Relaxed structures from a DFT study of these cases:
- bis(cyclopentadienyl)ruthenium adsorbed on a full inhibitor layer of acetic acid (bound by AcOH + NH2* → C2H3O2* + NH3; 4.3 per nm²) on amorphous Si3N4 with 4.3 NH2 and 4.3 NH per nm²
- the reaction N-H* + RuCp2 → N-Ru(C5H5)* + CpH (RuCp2 = bis(cyclopentadienyl)ruthenium) at a full inhibitor layer of acetic acid (bound by AcOH + NH2* → C2H3O2* + NH3; 4.3 per nm²) on amorphous Si3N4 with 4.3 NH2 and 4.3 NH per nm²
- the reaction [C2H3O2]* + RuCp2 → C5H5* + [C2H3O2]Ru(C5H5) (RuCp2 = bis(cyclopentadienyl)ruthenium) at a full inhibitor layer of acetic acid (bound by AcOH + NH2* → C2H3O2* + NH3; 4.3 per nm²) on amorphous Si3N4 with 4.3 NH2 and 4.3 NH per nm²
- bis(cyclopentadienyl)ruthenium adsorbed on a full inhibitor layer of acetic acid (bound by AcOH + NH2* → C2H3O2* + NH3; 4.3 per nm²), less one molecule per cell, on amorphous Si3N4 with 4.3 NH2 and 4.3 NH per nm²
- the reaction N-H* + RuCp2 → N-Ru(C5H5)* + CpH (RuCp2 = bis(cyclopentadienyl)ruthenium) at a full inhibitor layer of acetic acid (bound by AcOH + NH2* → C2H3O2* + NH3; 4.3 per nm²), less one molecule per cell, on amorphous Si3N4 with 4.3 NH2 and 4.3 NH per nm²
- the reaction [C2H3O2]* + RuCp2 → C5H5* + [C2H3O2]Ru(C5H5) (RuCp2 = bis(cyclopentadienyl)ruthenium) at a full inhibitor layer of acetic acid (bound by AcOH + NH2* → C2H3O2* + NH3; 4.3 per nm²), less one molecule per cell, on amorphous Si3N4 with 4.3 NH2 and 4.3 NH per nm²

They can include metastable forms and reference structures, such as a clean host or a free molecule. Learned potentials proposed many of the starting structures, and made any amorphous part.

A slab (C20H43N41O10RuSi31), relaxed in r2SCAN+rVV10 with the first 39 atoms held:
146
Lattice="10.7284 0 0 0.5929 10.8538 0 0 0 27.5" pbc="T T F"
H 2.188 4.547 6
H 5.754 2.33 6.18
H 10.494 4.261 6.169
H 3.997 7.335 6.398
H 6.981 8.052 6.417
H 3.483 2.948 6.589
H 6.258 10.457 6.727
H 5.228 4.859 6.786
Si 1.007 4.577 6.898
H 1.956 8.568 7.009
H 10.335 1.802 7.178
N 3.734 6.919 7.282
Si 5.192 1.868 7.478
N 3.711 2.662 7.536
N 8.811 6.255 7.483
H 2.967 10.382 7.474
N 5.474 0.144 7.553
H 8.732 0.884 7.605
H 11.187 8.916 7.608
N 0.959 6.191 7.706
Si 7.428 7.49 7.714
N 8.138 0.096 7.828
Si 4.791 5.75 7.882
Si 2.231 7.385 7.867
N 10.335 8.554 8.019
N 1.193 3.546 8.275
Si 10.277 6.88 8.401
N 3.258 10.443 8.433
Si 10.619 2.415 8.501
N 6.178 6.616 8.522
Si 6.697 0.455 8.707
N 6.376 2.136 8.839
Si 2.889 3.427 8.774
Si 9.291 9.658 8.783
Si 8.696 4.95 8.914
N 7.897 8.588 8.904
N 9.094 3.269 8.985
N 3.942 4.813 9.137
N 2.371 7.853 9.543
Si 2.261 0.794 9.617
N 0.538 1.147 9.577
Si 3.481 9.259 9.635
Si 7.492 3.038 9.839
N 9.798 5.961 9.79
N 7.27 4.745 9.883
N 3.078 2.267 9.993
N 4.976 8.627 10.003
Si 6.627 8.923 10.023
Si 6.415 6.201 10.213
N 7.104 10.529 10.342
N 9.644 10.517 10.31
Si 3.932 5.088 10.832
N 3.417 10.558 10.807
Si 10.52 0.26 10.902
Si 1.974 7.068 11.103
N 7.021 7.601 11.091
N 5.01 6.287 11.239
N 2.301 5.335 11.278
N 7.769 2.499 11.478
Si 10.037 5.744 11.453
Si 8.426 10.293 11.504
Si 3.664 2.456 11.607
N 4.659 3.797 11.645
Si 4.721 7.944 11.636
N 0.967 9.679 11.606
N 0.39 7.047 11.744
N 10.512 4.097 11.813
N 3.044 8.003 12.132
N 4.747 1.259 12.151
N 10.464 1.354 12.295
Si 9.42 2.759 12.272
Si 1.439 4.234 12.334
N 8.98 8.828 12.344
Si 4.373 10.711 12.259
Si 10.656 8.56 12.427
Si 6.439 1.706 12.498
N 8.723 6.007 12.514
Si 7.944 7.489 12.496
N 2.218 2.7 12.561
H 4.903 4.109 12.583
N 5.225 9.28 12.63
Si 2.147 9.365 12.838
N 7.294 0.288 12.858
Si 1.278 1.391 13.207
H 8.55 5.367 13.282
H 5.955 9.326 13.324
N 2.931 10.848 13.3
H 7.746 0.201 13.762
O 9.057 3.193 13.834
O 6.257 2.674 13.861
O 1.292 4.958 13.856
O 7.023 7.648 13.881
N 0.873 8.812 13.865
O 3.488 5.243 14.219
C 2.336 5.388 14.576
H 0.927 8.19 14.657
O 0.846 1.782 14.752
C 6.637 6.754 14.821
O 7.073 5.63 14.871
O 5.307 0.987 15.011
C 5.639 2.151 14.954
C 8.949 2.616 15.049
O 8.601 1.473 15.216
H 4.874 7.866 15.235
H 8.706 8.787 15.27
H 4.737 3.929 15.644
C 5.67 7.357 15.783
H 3.136 0.401 15.917
C 1.637 1.872 15.864
C 1.939 6.055 15.858
H 0.875 6.283 15.894
C 5.41 3.157 16.027
H 10.326 3.9 16.005
H 8.657 4.464 16.037
H 2.534 6.958 15.998
C 9.29 3.581 16.135
H 2.107 10.596 16.145
C 9.238 8.652 16.2
H 6.344 3.662 16.272
H 10.477 10.5 16.281
C 2.166 0.578 16.392
O 1.842 2.945 16.368
H 5.262 6.588 16.432
H 6.206 8.108 16.373
H 2.171 5.368 16.673
C 10.195 9.565 16.738
H 4.977 2.672 16.898
H 8.476 6.689 16.983
H 6.058 10.507 17.005
H 9.164 3.115 17.109
C 9.114 7.551 17.107
H 2.319 0.668 17.466
H 7.334 1.362 17.851
C 6.607 10.415 17.931
C 10.668 9.028 17.975
Ru 8.525 9.394 18.114
C 9.998 7.786 18.206
C 7.004 0.485 18.386
H 0.67 9.483 18.627
H 5.819 8.534 18.866
C 6.491 9.378 18.908
H 10.141 7.134 19.054
C 7.496 0.021 19.645
C 7.407 9.662 19.968
H 8.252 0.502 20.248
H 7.549 9.07 20.859

A slab (C20H43N41O10RuSi31), relaxed in r2SCAN+rVV10 with the first 39 atoms held:
146
Lattice="10.7284 0 0 0.5929 10.8538 0 0 0 27.5" pbc="T T F"
H 2.188 4.547 6
H 5.754 2.33 6.18
H 10.494 4.261 6.169
H 3.997 7.335 6.398
H 6.981 8.052 6.417
H 3.483 2.948 6.589
H 6.258 10.457 6.727
H 5.228 4.859 6.786
Si 1.007 4.577 6.898
H 1.956 8.568 7.009
H 10.335 1.802 7.178
N 3.734 6.919 7.282
Si 5.192 1.868 7.478
N 3.711 2.662 7.536
N 8.811 6.255 7.483
H 2.967 10.382 7.474
N 5.474 0.144 7.553
H 8.732 0.884 7.605
H 11.187 8.916 7.608
N 0.959 6.191 7.706
Si 7.428 7.49 7.714
N 8.138 0.096 7.828
Si 4.791 5.75 7.882
Si 2.231 7.385 7.867
N 10.335 8.554 8.019
N 1.193 3.546 8.275
Si 10.277 6.88 8.401
N 3.258 10.443 8.433
Si 10.619 2.415 8.501
N 6.178 6.616 8.522
Si 6.697 0.455 8.707
N 6.376 2.136 8.839
Si 2.889 3.427 8.774
Si 9.291 9.658 8.783
Si 8.696 4.95 8.914
N 7.897 8.588 8.904
N 9.094 3.269 8.985
N 3.942 4.813 9.137
N 2.371 7.853 9.543
Si 2.262 0.794 9.617
N 0.54 1.146 9.575
Si 3.481 9.26 9.634
Si 7.489 3.038 9.84
N 9.797 5.961 9.791
N 7.272 4.746 9.886
N 3.083 2.263 9.989
N 4.976 8.63 10.002
Si 6.629 8.924 10.026
Si 6.418 6.203 10.213
N 7.107 10.531 10.34
N 9.646 10.516 10.309
Si 3.934 5.086 10.831
N 3.414 10.557 10.809
Si 10.519 0.261 10.9
Si 1.973 7.064 11.101
N 7.023 7.602 11.093
N 5.01 6.288 11.238
N 2.301 5.332 11.273
N 7.765 2.497 11.479
Si 10.031 5.745 11.456
Si 8.429 10.295 11.504
Si 3.669 2.456 11.603
N 4.665 3.795 11.638
Si 4.721 7.946 11.631
N 0.964 9.682 11.614
N 0.39 7.044 11.745
N 10.506 4.1 11.819
N 3.043 7.998 12.133
N 4.747 1.259 12.156
N 10.463 1.356 12.287
Si 9.414 2.755 12.274
Si 1.437 4.231 12.326
N 8.983 8.831 12.344
Si 4.374 10.713 12.261
Si 10.657 8.556 12.427
Si 6.44 1.706 12.511
N 2.216 2.698 12.546
N 8.725 6.017 12.525
Si 7.941 7.499 12.505
H 4.901 4.104 12.58
N 5.231 9.283 12.619
Si 2.149 9.364 12.836
N 7.311 0.297 12.857
Si 1.276 1.396 13.197
H 8.521 5.36 13.27
N 2.928 10.849 13.305
H 5.898 9.293 13.374
H 7.667 0.113 13.786
O 9.044 3.19 13.832
O 6.255 2.663 13.877
O 1.314 4.946 13.861
O 7.019 7.667 13.882
N 0.882 8.792 13.87
O 3.529 5.117 14.171
C 2.395 5.29 14.569
H 0.971 8.123 14.621
O 0.822 1.804 14.727
O 6.979 5.636 14.843
C 6.554 6.763 14.774
O 5.337 0.96 15.038
C 5.659 2.124 14.979
H 4.598 7.507 14.964
C 8.948 2.643 15.063
O 8.623 1.5 15.264
H 9.888 9.718 15.439
H 9.701 7.02 15.601
C 5.465 7.347 15.611
H 4.821 3.931 15.681
H 3.068 10.807 15.838
C 1.558 1.842 15.875
C 2.08 5.929 15.887
H 2.47 6.949 15.89
H 10.319 3.955 15.986
H 8.651 4.528 15.985
H 5.778 8.316 16.003
C 5.453 3.126 16.062
C 9.28 3.646 16.119
H 1.016 5.943 16.105
C 9.293 9.162 16.147
C 9.213 7.738 16.246
O 1.92 2.894 16.333
H 6.406 3.584 16.328
H 5.198 6.664 16.413
C 1.786 0.502 16.486
H 1.442 10.794 16.511
H 2.603 5.374 16.664
H 4.991 2.646 16.919
H 9.143 3.214 17.108
C 8.454 9.721 17.154
C 8.322 7.418 17.318
H 8.302 10.777 17.318
H 2.214 0.609 17.479
H 8.039 6.425 17.635
H 2.182 8.773 17.686
C 7.854 8.647 17.881
Ru 10.01 8.514 18.123
C 1.441 8.64 18.46
H 1.263 6.41 18.621
H 7.166 8.744 18.707
C 0.959 7.39 18.956
H 0.935 10.743 19.048
C 0.791 9.684 19.187
C 10.742 7.662 19.991
C 10.637 9.079 20.132
H 10.199 6.925 20.563
H 9.999 9.602 20.827

A slab (C20H43N41O10RuSi31), relaxed in r2SCAN+rVV10 with the first 39 atoms held:
146
Lattice="10.7284 0 0 0.5929 10.8538 0 0 0 27.5" pbc="T T F"
H 2.188 4.547 6
H 5.754 2.33 6.18
H 10.494 4.261 6.169
H 3.997 7.335 6.398
H 6.981 8.052 6.417
H 3.483 2.948 6.589
H 6.258 10.457 6.727
H 5.228 4.859 6.786
Si 1.007 4.577 6.898
H 1.956 8.568 7.009
H 10.335 1.802 7.178
N 3.734 6.919 7.282
Si 5.192 1.868 7.478
N 3.711 2.662 7.536
N 8.811 6.255 7.483
H 2.967 10.382 7.474
N 5.474 0.144 7.553
H 8.732 0.884 7.605
H 11.187 8.916 7.608
N 0.959 6.191 7.706
Si 7.428 7.49 7.714
N 8.138 0.096 7.828
Si 4.791 5.75 7.882
Si 2.231 7.385 7.867
N 10.335 8.554 8.019
N 1.193 3.546 8.275
Si 10.277 6.88 8.401
N 3.258 10.443 8.433
Si 10.619 2.415 8.501
N 6.178 6.616 8.522
Si 6.697 0.455 8.707
N 6.376 2.136 8.839
Si 2.889 3.427 8.774
Si 9.291 9.658 8.783
Si 8.696 4.95 8.914
N 7.897 8.588 8.904
N 9.094 3.269 8.985
N 3.942 4.813 9.137
N 2.371 7.853 9.543
Si 2.261 0.794 9.618
N 0.537 1.145 9.576
Si 3.483 9.258 9.633
Si 7.492 3.038 9.838
N 9.798 5.96 9.79
N 7.27 4.744 9.881
N 3.077 2.267 9.993
N 4.976 8.626 10.006
Si 6.629 8.921 10.027
Si 6.418 6.2 10.212
N 7.104 10.529 10.343
N 9.643 10.513 10.314
Si 3.932 5.09 10.831
N 3.419 10.557 10.805
Si 10.518 0.259 10.903
Si 1.97 7.068 11.103
N 7.036 7.594 11.083
N 5.012 6.288 11.24
N 2.3 5.335 11.277
N 7.772 2.502 11.478
Si 10.035 5.744 11.454
Si 8.423 10.293 11.51
Si 3.665 2.457 11.607
N 4.657 3.8 11.644
Si 4.712 7.942 11.635
N 0.967 9.679 11.608
N 0.387 7.047 11.747
N 10.512 4.098 11.814
N 4.749 1.262 12.149
N 3.041 7.998 12.135
N 10.467 1.354 12.295
Si 9.422 2.759 12.274
Si 1.439 4.234 12.334
Si 4.381 10.711 12.254
Si 10.654 8.561 12.432
N 8.976 8.829 12.358
Si 6.441 1.712 12.498
N 8.718 6.001 12.514
Si 7.941 7.485 12.496
N 2.219 2.701 12.563
H 4.899 4.111 12.583
N 5.241 9.281 12.612
Si 2.149 9.365 12.838
N 7.297 0.296 12.861
Si 1.282 1.388 13.205
H 8.59 5.388 13.313
N 2.939 10.845 13.299
H 5.884 9.282 13.388
H 7.742 0.204 13.767
O 9.069 3.185 13.843
O 6.261 2.69 13.855
O 1.292 4.957 13.858
O 6.999 7.621 13.875
N 0.876 8.812 13.868
O 3.486 5.261 14.217
C 2.333 5.393 14.577
H 0.935 8.188 14.657
O 0.856 1.761 14.756
C 6.697 6.748 14.862
O 5.29 1.023 15.015
C 5.637 2.181 14.95
O 7.233 5.673 14.973
C 8.975 2.594 15.052
O 8.6 1.458 15.213
H 4.846 7.731 15.228
H 8.746 8.65 15.3
H 4.755 3.969 15.636
C 1.676 1.845 15.848
C 5.678 7.309 15.795
C 1.929 6.043 15.866
H 0.879 6.334 15.871
H 3.126 0.336 15.953
C 5.429 3.197 16.018
H 10.375 3.896 15.96
C 9.364 3.531 16.148
H 8.695 4.392 16.129
H 2.572 6.899 16.067
H 6.37 3.696 16.248
C 9.269 8.571 16.242
H 10.476 10.443 16.236
H 2.072 10.576 16.152
O 1.949 2.919 16.316
C 2.15 0.541 16.403
H 6.154 8.117 16.361
H 5.327 6.536 16.474
H 2.081 5.308 16.659
C 10.207 9.527 16.738
H 5 2.725 16.898
H 6.065 10.456 16.928
H 9.318 3.024 17.109
H 8.532 6.639 17.117
C 9.154 7.517 17.204
H 2.283 0.639 17.48
H 7.323 1.35 17.723
C 6.605 10.401 17.862
C 10.679 9.062 18.005
Ru 8.53 9.403 18.111
C 6.989 0.496 18.292
C 10.026 7.823 18.295
H 0.668 9.563 18.639
H 5.819 8.551 18.861
C 6.484 9.402 18.879
H 10.172 7.22 19.179
C 7.468 0.087 19.576
C 7.383 9.736 19.938
H 8.213 0.597 20.168
H 7.521 9.18 20.853

A slab (C10H33N41O10Si31), relaxed in r2SCAN+rVV10 with the first 39 atoms held:
125
Lattice="10.7284 0 0 0.5929 10.8538 0 0 0 25" pbc="T T F"
H 2.188 4.547 6
H 5.754 2.33 6.18
H 10.494 4.261 6.169
H 3.997 7.335 6.398
H 6.981 8.052 6.418
H 3.483 2.948 6.589
H 6.258 10.457 6.727
H 5.228 4.859 6.786
Si 1.007 4.577 6.898
H 1.956 8.568 7.009
H 10.335 1.802 7.179
N 3.734 6.919 7.282
Si 5.192 1.868 7.478
N 3.711 2.662 7.536
N 8.811 6.255 7.483
H 2.967 10.382 7.474
N 5.474 0.144 7.553
H 8.732 0.884 7.606
H 11.187 8.916 7.608
N 0.959 6.191 7.706
Si 7.428 7.49 7.714
N 8.138 0.096 7.828
Si 4.791 5.75 7.882
Si 2.231 7.385 7.867
N 10.335 8.554 8.019
N 1.193 3.546 8.275
Si 10.277 6.88 8.401
N 3.258 10.443 8.433
Si 10.619 2.415 8.501
N 6.178 6.616 8.522
Si 6.697 0.455 8.707
N 6.376 2.136 8.839
Si 2.889 3.427 8.774
Si 9.291 9.658 8.783
Si 8.696 4.95 8.914
N 7.897 8.588 8.904
N 9.094 3.269 8.985
N 3.942 4.813 9.137
N 2.371 7.853 9.543
Si 2.262 0.793 9.617
N 0.539 1.147 9.575
Si 3.481 9.259 9.636
Si 7.491 3.038 9.842
N 9.795 5.963 9.791
N 7.271 4.747 9.885
N 3.081 2.264 9.989
N 4.976 8.627 10.002
Si 6.627 8.924 10.022
Si 6.415 6.202 10.215
N 7.104 10.53 10.34
N 9.646 10.523 10.307
Si 3.934 5.085 10.831
N 3.413 10.558 10.809
Si 10.519 0.265 10.901
Si 1.978 7.065 11.101
N 7.012 7.607 11.102
N 5.009 6.285 11.24
N 2.302 5.332 11.273
N 7.768 2.5 11.483
Si 10.035 5.746 11.454
Si 8.427 10.297 11.5
Si 3.668 2.452 11.601
N 4.663 3.792 11.638
Si 4.728 7.945 11.637
N 0.965 9.686 11.614
N 0.394 7.044 11.744
N 10.509 4.102 11.822
N 3.046 8.002 12.131
N 4.745 1.255 12.151
N 10.463 1.358 12.29
Si 9.417 2.761 12.279
Si 1.441 4.231 12.328
N 8.989 8.831 12.326
Si 4.368 10.71 12.264
Si 10.659 8.558 12.421
Si 6.435 1.704 12.505
N 2.219 2.698 12.55
N 8.718 6.009 12.515
Si 7.951 7.499 12.501
H 4.904 4.101 12.578
N 5.215 9.277 12.644
Si 2.146 9.361 12.84
N 7.283 0.279 12.858
Si 1.278 1.394 13.201
H 8.586 5.394 13.311
H 5.988 9.349 13.286
N 2.924 10.847 13.304
H 7.765 0.215 13.75
O 9.063 3.179 13.849
O 6.26 2.675 13.862
O 1.314 4.949 13.859
O 7.056 7.682 13.895
N 0.876 8.783 13.871
O 3.519 5.214 14.177
C 2.376 5.347 14.566
H 0.978 8.074 14.581
O 0.847 1.798 14.738
C 6.695 6.824 14.876
O 5.258 1.027 15.033
C 5.624 2.176 14.963
C 8.957 2.556 15.045
O 7.204 5.74 15.017
H 4.736 7.564 15.097
O 8.63 1.403 15.17
H 4.802 4.004 15.625
C 5.613 7.401 15.728
H 2.83 0.124 15.928
C 1.616 1.831 15.866
C 2.019 5.976 15.879
C 5.434 3.205 16.022
H 0.947 6.135 15.977
H 2.563 6.914 15.992
H 10.328 3.788 16.073
H 8.671 4.38 16.091
H 5.924 8.376 16.108
C 9.284 3.483 16.169
O 1.952 2.885 16.339
H 6.389 3.666 16.271
H 1.723 10.64 16.262
C 1.939 0.492 16.443
H 5.367 6.723 16.539
H 2.345 5.299 16.669
H 4.969 2.752 16.892
H 9.126 2.983 17.121
H 2.158 0.596 17.503

A slab (C10H33N41O10Si31), relaxed in r2SCAN+rVV10 with the first 39 atoms held:
125
Lattice="10.7284 0 0 0.5929 10.8538 0 0 0 25" pbc="T T F"
H 2.188 4.547 6
H 5.754 2.33 6.18
H 10.494 4.261 6.169
H 3.997 7.335 6.398
H 6.981 8.052 6.418
H 3.483 2.948 6.589
H 6.258 10.457 6.727
H 5.228 4.859 6.786
Si 1.007 4.577 6.898
H 1.956 8.568 7.009
H 10.335 1.802 7.179
N 3.734 6.919 7.282
Si 5.192 1.868 7.478
N 3.711 2.662 7.536
N 8.811 6.255 7.483
H 2.967 10.382 7.474
N 5.474 0.144 7.553
H 8.732 0.884 7.606
H 11.187 8.916 7.608
N 0.959 6.191 7.706
Si 7.428 7.49 7.714
N 8.138 0.096 7.828
Si 4.791 5.75 7.882
Si 2.231 7.385 7.867
N 10.335 8.554 8.019
N 1.193 3.546 8.275
Si 10.277 6.88 8.401
N 3.258 10.443 8.433
Si 10.619 2.415 8.501
N 6.178 6.616 8.522
Si 6.697 0.455 8.707
N 6.376 2.136 8.839
Si 2.889 3.427 8.774
Si 9.291 9.658 8.783
Si 8.696 4.95 8.914
N 7.897 8.588 8.904
N 9.094 3.269 8.985
N 3.942 4.813 9.137
N 2.371 7.853 9.543
Si 2.261 0.793 9.616
N 0.538 1.145 9.572
Si 3.483 9.259 9.635
Si 7.493 3.038 9.838
N 9.796 5.961 9.792
N 7.269 4.744 9.881
N 3.081 2.263 9.988
N 4.976 8.626 10.016
Si 6.632 8.918 10.033
Si 6.42 6.201 10.215
N 7.1 10.529 10.343
N 9.637 10.515 10.315
Si 3.931 5.091 10.83
N 3.419 10.559 10.809
Si 10.52 0.251 10.892
Si 1.965 7.064 11.096
N 7.051 7.589 11.086
N 5.011 6.289 11.241
N 2.295 5.333 11.266
N 7.773 2.501 11.477
Si 10.029 5.747 11.457
Si 8.416 10.303 11.513
Si 3.665 2.456 11.601
N 4.659 3.797 11.634
Si 4.698 7.94 11.641
N 0.971 9.666 11.583
N 0.386 7.052 11.744
N 10.504 4.099 11.822
N 3.028 7.993 12.135
N 4.742 1.264 12.163
N 10.467 1.345 12.288
Si 9.418 2.754 12.275
Si 1.437 4.234 12.329
Si 4.378 10.709 12.259
Si 10.648 8.561 12.427
N 8.977 8.844 12.374
Si 6.435 1.721 12.502
N 2.215 2.698 12.544
N 8.709 5.999 12.519
Si 7.944 7.493 12.508
H 4.897 4.106 12.575
N 5.24 9.278 12.609
Si 2.142 9.358 12.831
N 7.283 0.301 12.864
Si 1.282 1.393 13.19
N 2.925 10.836 13.306
H 8.716 5.472 13.388
H 5.814 9.242 13.437
H 7.746 0.226 13.764
O 6.279 2.723 13.837
O 9.079 3.139 13.859
O 1.305 4.94 13.854
O 6.985 7.613 13.874
N 0.899 8.707 13.884
O 3.509 5.223 14.146
C 2.371 5.349 14.555
H 0.579 9.278 14.657
O 0.86 1.736 14.75
C 5.665 2.273 14.971
C 9.013 2.499 15.048
C 6.922 6.878 15.005
O 5.272 1.138 15.09
O 8.664 1.35 15.173
O 7.734 6.031 15.284
H 4.835 6.954 15.267
H 4.784 4.06 15.639
H 1.61 7.009 15.569
C 1.723 1.879 15.806
C 1.996 6.02 15.832
C 5.73 7.246 15.825
H 3.095 10.793 15.928
C 5.537 3.35 15.993
H 10.417 3.759 15.991
H 5.694 8.326 15.977
O 2.213 2.943 16.071
H 6.473 3.897 16.092
C 9.404 3.398 16.173
H 8.757 4.275 16.189
H 1.205 5.468 16.335
H 2.864 6.111 16.48
C 1.929 0.615 16.569
H 0.968 0.144 16.776
H 5.754 6.724 16.778
H 5.217 2.924 16.94
H 9.351 2.86 17.116
H 2.479 0.81 17.485

A slab (C20H43N41O10RuSi31), relaxed in r2SCAN+rVV10 with the first 39 atoms held:
146
Lattice="10.7284 0 0 0.5929 10.8538 0 0 0 27.5" pbc="T T F"
H 2.188 4.547 6
H 5.754 2.33 6.18
H 10.494 4.261 6.169
H 3.997 7.335 6.398
H 6.981 8.052 6.417
H 3.483 2.948 6.589
H 6.258 10.457 6.727
H 5.228 4.859 6.786
Si 1.007 4.577 6.898
H 1.956 8.568 7.009
H 10.335 1.802 7.178
N 3.734 6.919 7.282
Si 5.192 1.868 7.478
N 3.711 2.662 7.536
N 8.811 6.255 7.483
H 2.967 10.382 7.474
N 5.474 0.144 7.553
H 8.732 0.884 7.605
H 11.187 8.916 7.608
N 0.959 6.191 7.706
Si 7.428 7.49 7.714
N 8.138 0.096 7.828
Si 4.791 5.75 7.882
Si 2.231 7.385 7.867
N 10.335 8.554 8.019
N 1.193 3.546 8.275
Si 10.277 6.88 8.401
N 3.258 10.443 8.433
Si 10.619 2.415 8.501
N 6.178 6.616 8.522
Si 6.697 0.455 8.707
N 6.376 2.136 8.839
Si 2.889 3.427 8.774
Si 9.291 9.658 8.783
Si 8.696 4.95 8.914
N 7.897 8.588 8.904
N 9.094 3.269 8.985
N 3.942 4.813 9.137
N 2.371 7.853 9.543
Si 2.268 0.798 9.612
N 0.545 1.147 9.573
Si 3.473 9.261 9.639
Si 7.485 3.039 9.832
N 9.795 5.978 9.792
N 7.276 4.752 9.899
N 3.092 2.268 9.989
N 4.978 8.641 9.991
Si 6.624 8.934 10.016
Si 6.404 6.206 10.214
N 7.118 10.532 10.344
N 9.658 10.516 10.295
Si 3.922 5.086 10.833
N 3.415 10.566 10.803
Si 10.539 0.229 10.892
Si 1.977 7.09 11.127
N 6.979 7.624 11.124
N 4.992 6.293 11.217
N 2.296 5.341 11.295
N 7.753 2.479 11.463
Si 10.04 5.762 11.455
Si 8.457 10.28 11.49
Si 3.663 2.455 11.61
Si 4.742 7.954 11.628
N 0.98 9.647 11.597
N 4.648 3.803 11.663
N 10.481 4.085 11.747
N 0.403 7.038 11.803
N 3.066 8.026 12.133
N 4.744 1.252 12.152
Si 9.412 2.739 12.216
N 10.45 1.339 12.273
Si 1.402 4.21 12.282
N 9.013 8.816 12.323
Si 4.356 10.713 12.26
Si 6.434 1.682 12.493
N 2.185 2.687 12.516
N 8.743 6.03 12.539
Si 7.955 7.509 12.498
Si 10.699 8.56 12.532
H 4.903 4.118 12.599
N 5.214 9.283 12.665
N 7.314 0.274 12.843
Si 2.134 9.379 12.875
H 8.327 5.252 13.034
Si 1.264 1.387 13.181
H 6.085 9.443 13.151
N 2.334 0.017 13.297
H 7.663 0.104 13.776
O 9.011 3.24 13.755
O 6.253 2.611 13.883
O 1.162 4.758 13.871
O 7.165 7.703 13.977
N 0.916 8.87 13.954
O 6.328 5.638 14.217
O 3.334 4.812 14.42
H 3.976 8.703 14.452
H 9.37 9.282 14.582
O 0.702 1.72 14.736
C 2.169 4.796 14.746
C 6.624 6.707 14.698
O 5.464 0.839 15.035
C 5.72 2.018 14.99
C 8.777 2.828 15
O 8.567 1.685 15.322
H 9.867 6.783 15.387
C 3.572 8.634 15.452
C 9.368 9.026 15.631
O 2.712 2.057 15.666
H 7.854 4.566 15.729
H 9.609 4.65 15.724
H 3.506 6.446 15.725
C 1.525 1.866 15.782
H 5.399 3.983 15.769
C 8.764 3.999 15.937
C 10.024 7.697 15.947
H 8.327 9.082 15.982
C 5.541 2.967 16.13
C 3.31 7.423 16.127
Ru 1.359 8.641 16.073
H 3.546 10.765 16.068
C 1.671 4.852 16.159
C 6.506 7.044 16.153
H 0.844 4.163 16.3
H 1.292 5.86 16.329
H 6.148 8.063 16.294
C 3.334 9.738 16.309
H 9.674 0.107 16.384
C 10.286 9.887 16.445
H 5.851 6.333 16.649
H 7.508 6.983 16.59
H 4.694 2.635 16.721
H 6.442 2.913 16.744
H 2.477 4.63 16.854
H 8.761 3.674 16.975
C 0.84 1.749 17.112
H 10.535 2.086 17.075
C 10.523 7.753 17.266
H 0.829 0.688 17.37
C 2.85 7.771 17.43
C 2.883 9.199 17.546
C 10.679 9.146 17.588
H 1.412 2.289 17.864
H 10.772 6.923 17.911
H 2.574 7.081 18.214
H 2.648 9.766 18.435
H 11.037 9.53 18.532
